Relaxed structures: amorphous C72H28 at 2.753 g/cm³

A learned potential made each cell by melting and quenching, and DFT then relaxed it at 0 K.

A cell of the glass, at a fixed density (C88H34), relaxed in r2SCAN+rVV10:
122
Lattice="8.6987 0 0 0 8.6987 0 0 0 8.6987" pbc="T T T"
H 1.396 3.859 0.088
C 3.68 6.447 0.073
H 2.269 7.924 0.073
C 6.515 6.677 0.339
C 1.235 8.121 0.304
C 5.565 7.906 0.413
C 2.837 5.348 0.494
C 7.587 0.359 0.614
C 3.335 3.988 0.647
C 5.35 1.77 0.7
H 6.112 2.547 0.723
H 5.321 4.895 0.72
C 8.644 1.423 0.846
C 0.734 6.732 0.856
C 2.395 1.417 1.04
H 8.049 4.684 0.964
C 6.104 0.466 1.069
C 4.346 7.388 1.111
C 1.21 0.575 1.245
H 7.88 8.31 1.307
H 3.699 8.212 1.428
H 7.899 3.294 1.453
C 1.854 5.849 1.463
C 7.136 6.506 1.694
H 1.342 4.944 1.805
C 4.472 2.197 1.877
C 8.192 2.372 1.907
C 3.569 3.372 1.882
C 8.437 6.659 1.934
C 3.031 1.908 2.197
H 6.172 4.088 2.163
H 7.298 1.993 2.338
C 4.818 6.682 2.423
C 6.041 0.642 2.557
H 7.81 4.552 2.552
C 1.093 0.14 2.689
C 2.47 6.446 2.725
H 3.36 3.932 2.771
H 0.066 8.475 2.766
C 5.366 1.826 2.908
C 0.483 2.567 2.936
C 6.249 6.473 2.904
H 4.734 4.368 3.002
C 5.741 4.115 3.172
C 3.837 6.205 3.196
C 0.148 6.247 3.292
C 2.026 7.792 3.343
C 6.96 0.187 3.421
C 0.802 3.803 3.391
C 8.467 4.803 3.357
C 1.078 1.369 3.556
C 2.529 1.817 3.749
C 5.891 2.774 3.704
C 1.508 6.396 3.79
C 6.294 5.233 3.923
C 6.86 7.496 3.86
C 1.824 4.072 4.309
C 8.144 6.974 4.389
C 2.877 8.276 4.412
C 6.947 2.457 4.5
C 7.392 1.046 4.59
C 2.68 3.087 4.563
C 7.582 4.805 4.584
C 4.076 5.742 4.559
H 4.961 8.013 4.58
C 3.088 0.84 4.694
H 8.685 7.902 4.658
C 0.191 0.987 4.777
C 1.785 5.426 4.99
C 5.956 7.84 4.978
C 7.617 3.444 5.138
C 5.414 5.528 5.064
H 3.147 7.544 5.127
H 4.636 2.905 5.212
H 5.611 1.095 5.526
C 3.161 5.565 5.5
C 6.445 0.414 5.63
C 8.108 5.885 5.551
C 3.645 2.886 5.681
H 5.423 4.631 5.679
H 0.776 7.644 5.747
C 5.894 6.696 5.913
C 3.419 1.443 6.031
C 0.402 1.714 5.97
C 8.637 3.01 5.952
C 0.748 5.353 6.123
H 4.358 1.049 6.38
H 3.997 7.417 6.418
C 7.182 6.423 6.537
H 1.783 3.598 6.553
H 2.216 7.82 6.58
C 0.772 3.927 6.716
C 1.181 7.585 6.72
H 6.865 4.471 6.909
C 3.518 5.194 6.909
C 4.918 7.138 6.912
C 3.809 3.685 6.967
C 6.62 0.356 7.123
H 4.898 3.632 7.096
C 0.982 1.274 7.24
C 2.517 1.174 7.256
C 1.148 6.199 7.28
H 6.548 1.398 7.433
H 2.77 0.147 7.458
C 0.571 8.554 7.649
H 4.533 0.316 7.739
C 4.614 5.959 7.742
C 5.36 8.331 7.693
H 7.91 2.167 7.806
C 2.494 5.793 7.832
C 7.561 6.904 7.923
C 7.781 8.432 7.906
C 6.825 4.446 7.997
H 6.536 3.419 8.196
C 0.521 3.669 8.2
C 0.195 2.179 8.258
C 3.346 3.154 8.272
C 0.074 6.091 8.336
H 4.946 1.79 8.409
C 2.859 1.87 8.495
C 8.199 4.682 8.599
C 5.78 5.396 8.565

A cell of the glass, at a fixed density (C88H34), relaxed in r2SCAN+rVV10:
122
Lattice="8.6987 0 0 0 8.6987 0 0 0 8.6987" pbc="T T T"
C 3.148 0.956 0.16
H 2.286 5.442 0.164
H 7.795 1.811 0.271
C 0.727 3.882 0.348
H 8.496 3.297 0.421
C 8.071 8.385 0.37
C 1.898 3.037 0.488
H 1.364 6.763 0.68
C 6.549 3.562 0.927
C 1.851 5.866 1.052
C 5.339 1.312 1.218
H 0.598 1.436 1.3
C 5.627 5.527 1.345
C 8.069 5.607 1.381
C 3.826 1.068 1.457
C 0.778 4.864 1.496
C 4.041 7.26 1.543
H 1.793 8.378 1.481
C 5.67 2.683 1.57
H 4.799 4.871 1.635
C 7.992 8.126 1.729
C 2.404 3.201 1.814
H 3.177 3.973 1.78
C 6.846 4.764 1.77
H 6.069 7.566 1.858
H 5.856 0.723 1.994
C 5.35 6.779 2.017
C 2.877 6.296 2.054
H 7.906 3.035 2.162
C 7.972 6.798 2.259
C 3.703 8.514 2.278
C 0.488 1.446 2.374
C 3 1.986 2.402
H 3.348 5.442 2.531
C 2.209 8.436 2.492
C 1.242 3.772 2.614
C 8.252 0.371 2.748
C 0.031 2.816 2.806
C 5.154 2.991 2.814
C 1.83 1.104 2.976
H 5.377 6.557 3.068
H 1.047 6.714 3.112
C 2.055 7.081 3.078
C 6.834 4.526 3.21
C 3.953 2.444 3.449
C 7.713 6.588 3.573
C 4.326 8.65 3.635
C 5.939 3.684 3.713
H 0.085 4.902 3.703
H 3.819 4.52 3.949
C 1.826 3.797 4.047
C 7.808 5.221 4.033
H 4.107 6.642 4.145
H 2.433 7.048 4.083
H 6.271 7.932 4.101
C 8.2 8.691 4.057
H 6.369 1.205 4.185
C 4.305 1.26 4.327
C 8.392 2.697 4.292
C 3.311 3.609 4.266
H 7.973 1.708 4.374
C 1.673 1.276 4.475
H 1.599 4.755 4.482
C 4.415 7.6 4.528
C 7.236 7.625 4.487
C 1.079 2.647 4.804
H 5.253 5.399 4.828
H 1.173 7.999 4.913
C 0.62 0.235 4.957
C 5.725 1.568 4.981
C 6.007 3.088 5.088
H 2.853 5.854 5.087
C 3.037 1.107 5.159
C 7.495 3.346 5.407
C 7.74 4.862 5.505
H 3.065 0.128 5.593
C 3.528 3.46 5.776
C 5.32 5.246 5.902
C 4.69 7.544 5.895
C 7.014 7.222 6.007
C 5.035 3.751 6.09
C 0.363 5.186 6.095
C 3.134 2.049 6.25
C 2.962 5.864 6.171
C 6.153 0.958 6.324
C 6.718 5.671 6.295
C 0.079 0.219 6.383
C 0.881 2.806 6.352
C 1.235 4.213 6.443
C 0.687 6.538 6.352
C 4.352 6.223 6.512
C 8.09 2.622 6.614
C 2.669 4.465 6.581
C 1.977 6.868 6.647
C 5.825 8.167 6.6
C 8.31 7.499 6.718
C 7.662 1.169 6.842
H 3.969 1.661 6.871
C 1.864 1.89 7.046
C 1.256 0.488 7.213
C 2.255 8.101 7.259
C 5.507 1.707 7.453
C 5.289 3.184 7.48
H 7.84 3.186 7.492
H 2.921 4.254 7.621
C 6.899 5.316 7.791
C 4.405 6.148 8.014
H 4.347 3.272 8.057
H 0.634 4.432 8.119
C 8.182 7.265 8.198
C 5.583 8.149 8.192
C 3.212 8.42 8.192
H 0.903 0.513 8.251
C 6.184 4.072 8.284
H 3.594 5.526 8.338
C 7.486 0.921 8.438
C 2.326 2.038 8.422
C 5.886 0.877 8.589
C 5.598 5.47 8.575
C 7.906 6.002 8.625
H 6.321 7.522 8.636
C 4.254 7.507 8.67

A cell of the glass, at a fixed density (C87H34), relaxed in r2SCAN+rVV10:
121
Lattice="8.6667 0 0 0 8.6667 0 0 0 8.6667" pbc="T T T"
C 4.017 3.813 0.059
H 1.852 0 0.235
C 2.079 6.151 0.366
C 3.501 6.274 0.484
C 0.171 7.417 0.548
C 3.915 7.813 0.474
C 2.823 0.323 0.583
H 0.03 0.737 0.613
C 0.534 4.134 0.673
C 1.581 3.258 0.787
H 6.542 7.427 0.799
C 6.804 8.472 0.922
H 6.253 2.228 1.156
H 8.069 2.198 1.211
C 1.165 6.765 1.178
C 8.293 8.558 1.195
C 5.313 1.684 1.265
H 5.632 4.077 1.319
H 3.894 5.98 1.44
C 4.595 3.838 1.508
H 6.438 5.276 1.523
H 7.614 6.516 1.558
C 5.732 0.379 1.841
H 2.592 4.959 1.853
C 4.646 7.99 1.856
C 8.463 4.643 2.009
C 2.701 0.693 2.084
H 4.199 4.643 2.082
C 7.303 5.624 2.07
H 5.142 7.063 2.111
C 1.987 3.038 2.163
C 8.206 2.262 2.28
C 4.579 2.521 2.279
C 0.049 0.105 2.58
C 3.134 2.165 2.574
C 1.199 6.698 2.649
C 2.129 4.449 2.674
C 1.391 0.759 2.799
C 0.948 2.195 2.782
C 7.822 3.534 2.844
C 3.467 8.259 2.798
H 6.755 3.691 2.871
C 0.879 5.227 2.884
C 7.721 1.133 3.073
C 2.61 7.003 3.099
C 6.279 0.816 3.23
H 5.06 4.992 3.358
C 6.787 6.106 3.427
C 0.115 7.583 3.393
C 5.375 2.066 3.724
C 5.45 5.88 3.826
C 7.335 7.31 3.758
C 2.798 4.749 3.926
H 0.53 5.131 3.906
C 3.172 6.126 3.959
H 7.99 1.307 4.098
C 3.533 0.112 4.231
C 2.969 2.365 4.193
C 0.767 2.542 4.204
C 6.476 8.387 4.215
C 1.864 0.355 4.279
C 8.335 3.313 4.254
C 4.105 1.524 4.536
C 4.445 6.531 4.523
C 0.766 8.032 4.703
C 6.049 3.029 4.759
C 2.876 3.741 4.789
C 1.748 1.701 4.907
H 4.64 4.436 5.008
H 0.015 0.014 5.148
C 7.344 3.204 5.203
H 1.698 6.199 5.229
C 4.298 7.859 5.231
H 8.661 6.208 5.382
C 5.72 8.351 5.466
C 0.881 6.815 5.578
C 5.182 3.782 5.66
H 6.933 6.672 5.78
C 4.252 1.616 6.011
H 0.587 4.308 5.987
H 6.66 5.089 5.982
H 6.371 1.583 6.135
H 3.211 5.854 6.222
C 5.54 0.942 6.305
C 2.92 3.761 6.307
C 1.831 1.59 6.403
C 6.473 7.418 6.4
C 4.274 3.015 6.494
H 8.086 0.139 6.571
C 5.935 4.625 6.625
C 7.712 3.034 6.673
C 3.607 8.112 6.651
C 3.149 0.933 6.816
H 0.971 1.028 6.778
H 7.891 1.963 6.789
H 2.873 7.369 6.778
C 0.451 3.744 6.912
H 7.619 5.589 6.867
C 1.849 2.976 7.021
C 2.905 5.158 6.988
C 1.036 6.983 7.041
C 7.518 8.153 7.226
C 5.491 6.877 7.336
H 1.571 7.888 7.262
C 5.183 5.604 7.401
C 6.459 3.547 7.555
C 5.449 0.571 7.743
C 1.651 5.722 7.699
C 8.455 7.141 7.846
C 4.638 7.974 7.813
C 4.964 2.97 7.856
C 7.961 5.735 7.854
C 0.431 4.785 7.996
C 3.962 5.226 8.113
C 6.803 0.376 8.224
C 3.277 1.429 8.339
H 7.286 1.352 8.271
C 2.563 2.867 8.429
C 4.767 1.651 8.516
H 6.866 3.875 8.507
H 7.153 5.595 8.534

A cell of the glass, at a fixed density (C87H34), relaxed in r2SCAN+rVV10:
121
Lattice="8.6667 0 0 0 8.6667 0 0 0 8.6667" pbc="T T T"
C 7.452 1.926 0.148
C 7.663 3.424 0.124
C 0.499 3.666 0.096
C 3.893 7.419 0.08
H 1.084 2.752 0.172
H 0.637 0.084 0.263
C 2.572 7.12 0.446
H 6.844 8.158 0.445
C 6.019 1.445 0.475
H 6.25 5.914 0.519
C 8.514 5.851 0.661
H 1.983 1.298 0.757
H 8.151 1.517 0.886
C 3.959 2.923 1.009
H 2.605 5.2 0.962
C 6.107 0.01 1.063
H 0.066 6.808 1.104
C 7.041 5.602 1.186
C 4.864 7.816 1.168
C 5.218 2.469 1.274
C 0.66 4.549 1.251
H 4.447 5.417 1.414
C 7.112 4.082 1.459
H 3.466 0.828 1.57
H 5.304 6.923 1.551
C 2.424 1.02 1.7
C 2.058 4.632 1.705
C 2.14 7.181 1.851
H 0.678 8.598 1.911
H 4.304 8.189 2.02
C 3.012 3.451 2.061
C 6.076 3.164 2.225
C 1.72 8.523 2.239
C 8.378 4.22 2.349
H 7.563 0.654 2.419
C 6.631 0.102 2.473
C 4.199 5.55 2.466
H 6.729 2.389 2.572
C 2.306 2.161 2.661
C 6.997 6.159 2.658
C 3.044 6.418 2.785
C 0.87 6.379 2.896
H 5.912 0.75 2.969
C 1.945 5.438 2.979
H 5.023 5.973 2.977
C 0.835 2.038 3.084
C 3.942 4.193 3.055
H 6.31 5.494 3.137
C 8.258 5.564 3.11
C 8.558 3.032 3.173
C 5.259 3.605 3.399
C 6.812 7.558 3.402
H 3.261 7.062 3.616
C 1.626 8.559 3.747
H 1.38 3.617 3.771
C 0.609 0.928 3.885
C 3.029 1.759 3.908
H 4.69 7.397 3.969
C 1.807 4.509 4.114
C 0.887 7.29 4.091
C 7.689 2.877 4.204
C 2.868 0.499 4.364
C 3.21 4.21 4.397
C 5.617 7.553 4.491
C 8.019 7.698 4.458
C 8.132 0.539 4.558
C 7.198 1.6 4.643
C 8.124 5.315 4.591
C 5.072 2.744 4.679
C 5.771 4.112 4.729
C 5.838 1.535 4.93
C 3.545 2.799 4.858
C 7.25 4.104 4.903
H 0.986 2.455 5.044
C 0.886 5.089 5.136
C 3.711 5.314 5.201
C 1.489 6.489 5.254
C 5.285 0.256 5.417
C 2.972 6.407 5.484
C 7.555 6.482 5.474
C 5.098 5.139 5.566
C 5.949 6.47 5.59
C 3.565 0.188 5.654
C 1.243 2.772 6.043
H 1.108 7.049 6.077
C 2.784 2.609 6.157
H 7.813 2.825 6.21
C 3.476 7.514 6.227
C 7.81 3.86 6.29
C 0.618 4.121 6.271
C 2.927 1.161 6.667
C 6.015 8.511 6.688
H 5.695 2.597 6.785
C 0.609 1.701 6.901
H 7.083 2.032 6.852
C 8.213 6.624 6.877
C 5.708 7.113 6.926
C 4.727 4.411 6.958
C 7.314 0.186 7.064
C 1.484 0.732 7.115
C 3.353 3.619 7.197
H 2.188 7.009 7.181
C 8.246 7.905 7.314
C 7.82 1.49 7.389
C 5.738 3.495 7.383
C 4.313 7.33 7.383
C 7.057 4.087 7.549
C 1.03 4.588 7.62
C 2.461 4.676 7.557
H 6.939 5.137 7.737
H 4.676 5.219 7.685
H 6.342 6.687 7.69
C 3.568 1.385 7.929
C 0.451 5.941 7.919
H 2.961 5.512 7.981
C 0.854 8.314 7.96
C 1.566 7.021 8.069
H 5.528 1.285 8.191
C 3.525 2.635 8.35
H 5.44 3.226 8.359
H 3.772 0.584 8.582

A cell of the glass, at a fixed density (C88H34), relaxed in r2SCAN+rVV10:
122
Lattice="8.6987 0 0 0 8.6987 0 0 0 8.6987" pbc="T T T"
H 4.765 8.084 0.04
C 8.347 8.601 0.035
C 6.869 0.043 0.222
C 2.726 4.938 0.417
C 6.268 6.077 0.398
C 4.149 7.277 0.37
C 2.757 7.75 0.358
C 2.338 3.537 0.455
H 0.151 3.208 0.588
C 4.783 6.135 0.608
C 6.845 3.574 0.661
H 4.621 4.034 0.705
H 2.747 0.057 0.845
H 4.473 1.665 0.798
H 0.637 5.161 0.848
C 1.446 7.087 0.784
C 6.819 7.336 0.995
C 1.517 1.211 1.091
C 4.109 4.926 1.077
C 6.721 4.888 1.158
C 1.564 5.624 1.177
C 0.377 0.384 1.273
C 6.568 1.08 1.357
C 6.713 2.45 1.548
H 8.333 0.902 1.9
C 2.452 3.165 1.852
C 0.669 7.794 2.005
C 7.966 7.132 2.106
C 2.113 1.912 2.154
H 0.137 3.602 2.206
H 4.895 0.26 2.306
C 6.415 7.6 2.327
H 3.758 6.935 2.352
H 3.453 8.611 2.445
C 5.982 0.273 2.493
C 6.623 5.274 2.622
C 3.992 4.858 2.681
C 1.63 5.353 2.678
C 7.963 5.824 2.683
H 4.678 2.109 2.888
C 2.595 4.228 2.884
C 6.981 2.846 2.963
C 8.462 3.103 3.085
H 2.103 6.273 3.054
C 4.233 6.3 3.067
C 5.768 6.544 3.113
H 0.24 2.144 3.158
C 1.513 7.915 3.18
C 2.795 8.655 3.297
C 6.324 4.107 3.426
C 2.324 1.38 3.5
C 0.334 5.375 3.581
C 4.847 4.057 3.656
C 4.494 2.631 3.822
C 6.31 0.636 3.859
H 1.381 1.315 4.022
C 6.811 1.832 4.002
H 7.814 8.275 4.149
C 2.391 3.55 4.167
C 0.062 3.994 4.293
C 3.165 2.33 4.37
C 3.753 6.627 4.424
H 5.165 2.268 4.562
C 6.006 6.96 4.623
C 1.064 7.709 4.575
C 3.422 8.113 4.574
H 2.864 6.066 4.669
C 6.611 4.473 4.843
C 0.62 6.272 4.778
C 1.305 3.614 4.89
H 7.127 5.395 4.861
H 7 6.719 4.937
C 8.556 8.503 4.884
C 5.918 8.421 5.033
C 5.171 4.72 5.149
C 4.55 0.104 5.256
C 7.342 2.175 5.305
C 4.894 6.213 5.285
C 7.663 3.652 5.436
H 1.341 5.742 5.426
H 8.46 6.268 5.432
C 8.422 1.147 5.515
C 2.217 8.152 5.487
H 2.959 4.722 5.708
C 3.173 1.824 5.846
H 6.569 1.986 6.045
C 2.098 0.809 6.08
C 4.341 1.062 6.177
C 0.891 1.639 6.152
C 1.324 3.027 6.234
H 4.886 2.966 6.186
H 4.702 6.531 6.304
H 2.34 7.429 6.292
C 8.084 8.523 6.286
C 4.731 4.015 6.36
C 6.657 8.605 6.409
C 3.311 4.295 6.626
C 2.735 2.938 6.746
C 7.899 4.036 6.947
H 5.345 4.188 7.211
H 5.648 5.503 7.225
C 1.318 0.894 7.337
C 0.657 3.846 7.256
C 1.239 5.209 7.329
C 7.717 5.467 7.293
H 6.337 7.026 7.26
H 3.096 6.264 7.419
C 4.892 1.07 7.501
H 6.15 2.832 7.523
C 0.331 8.549 7.464
C 6.113 0.298 7.604
C 2.686 5.286 7.626
C 6.46 6.033 7.627
C 0.182 6.063 7.65
C 7.094 3.146 7.922
H 7.657 2.209 7.988
H 2.635 8.09 8.028
C 2.942 2.485 8.194
C 0.433 7.319 8.335
C 4.195 1.749 8.457
C 1.644 1.756 8.463
C 0.964 3.161 8.587

A cell of the glass, at a fixed density (C87H34), relaxed in r2SCAN+rVV10:
121
Lattice="8.6667 0 0 0 8.6667 0 0 0 8.6667" pbc="T T T"
C 0.217 2.975 0.009
C 5.759 3.722 0.03
C 4.491 0.628 0.113
C 7.453 2.312 0.238
C 5.768 5.2 0.247
C 2.121 1.265 0.264
C 6.955 7.218 0.313
H 8.018 6.987 0.367
C 2.067 6.489 0.508
H 4.554 7.299 0.498
C 1.142 0.148 0.582
C 7.362 0.896 0.796
C 4.365 1.948 0.85
C 2.388 4.163 0.874
H 0.403 3.262 1.044
C 1.627 5.317 1.08
C 4.522 8.199 1.108
C 6.51 3.077 1.189
C 1.947 7.711 1.325
C 8.642 0.495 1.432
H 8.225 5.064 1.392
C 2.955 1.828 1.451
H 3.575 5.868 1.473
C 5.646 5.774 1.657
C 6.47 7.037 1.672
C 5.545 2.1 1.827
C 2.441 3.16 1.938
H 7.016 3.703 1.911
C 6.4 0.873 1.988
C 0.459 5.294 1.963
C 3.309 8.148 1.971
H 0.227 1.329 2.053
C 5.693 8.214 2.085
H 8.431 8.353 2.131
H 6.216 5.087 2.248
H 1.359 7.46 2.192
C 4.236 5.893 2.3
H 0.308 6.297 2.319
H 7.297 6.909 2.326
C 3.075 0.846 2.564
H 5.23 2.479 2.784
C 1.262 3.069 2.801
H 6.986 1.019 2.887
C 3.365 3.622 2.967
H 3.968 1.127 3.123
C 0.595 4.349 3.114
C 4.113 4.689 3.105
C 3.84 7.235 3.079
C 1.959 0.823 3.509
H 6.112 4.527 3.499
H 8.12 6.676 3.455
C 5.199 7.881 3.473
C 1.131 1.99 3.614
H 3.395 2.874 3.729
H 1.342 4.842 3.753
H 2.166 6.28 3.89
H 5.076 0.165 3.966
C 8.075 4.131 3.955
C 5.212 4.613 4.072
C 2.715 7.194 4.125
C 7.599 2.837 4.188
C 1.743 8.344 4.173
C 8.568 1.829 4.288
C 7.664 6.512 4.401
H 4.529 2.684 4.474
C 6.074 7.03 4.52
C 7.629 5.101 4.795
C 8.272 0.632 4.858
C 6.42 2.68 4.885
C 5.172 3.434 4.909
C 5.188 5.855 4.864
H 4.117 0.295 5.093
H 1.743 3.868 5.139
H 1.353 5.675 5.103
C 0.688 8.324 5.226
C 6.936 0.473 5.286
H 3.215 2.011 5.322
C 8.585 7.061 5.499
C 4.039 5.896 5.55
C 3.252 7.088 5.564
C 6.246 1.577 5.656
C 6.339 7.898 5.758
C 0.984 6.077 6.03
C 3.939 8.358 5.98
C 7.166 4.914 6.119
H 1.081 2.135 6.157
H 8.062 2.979 6.197
C 4.622 3.744 6.248
C 1.976 3.992 6.193
C 3.472 4.691 6.274
C 3.111 1.9 6.4
C 7.534 7.354 6.489
C 2.149 6.972 6.565
C 1.569 8.367 6.634
C 2.92 0.486 6.733
H 5.384 4.339 6.719
C 5.211 8.138 6.682
C 1.876 2.602 6.769
H 8.024 0.763 6.898
C 7.518 3.645 6.851
C 0.975 4.831 6.919
C 7.029 6.032 6.923
C 5.676 1.769 7.009
C 4.365 2.533 7.053
C 7.963 8.493 7.426
C 6.611 2.84 7.716
C 3.393 5.2 7.678
C 5.591 0.423 7.766
C 8.566 4.156 7.758
H 1.518 5.148 7.76
C 2.733 6.382 7.879
C 0.677 8.238 7.892
H 0.669 7.167 8.091
C 3.147 0.441 8.172
C 1.454 2.345 8.17
C 6.423 6.116 8.161
H 8.156 4.927 8.389
H 2.974 8.082 8.38
C 6.905 8.615 8.427
C 4.37 3.077 8.512
C 3.409 4.178 8.643
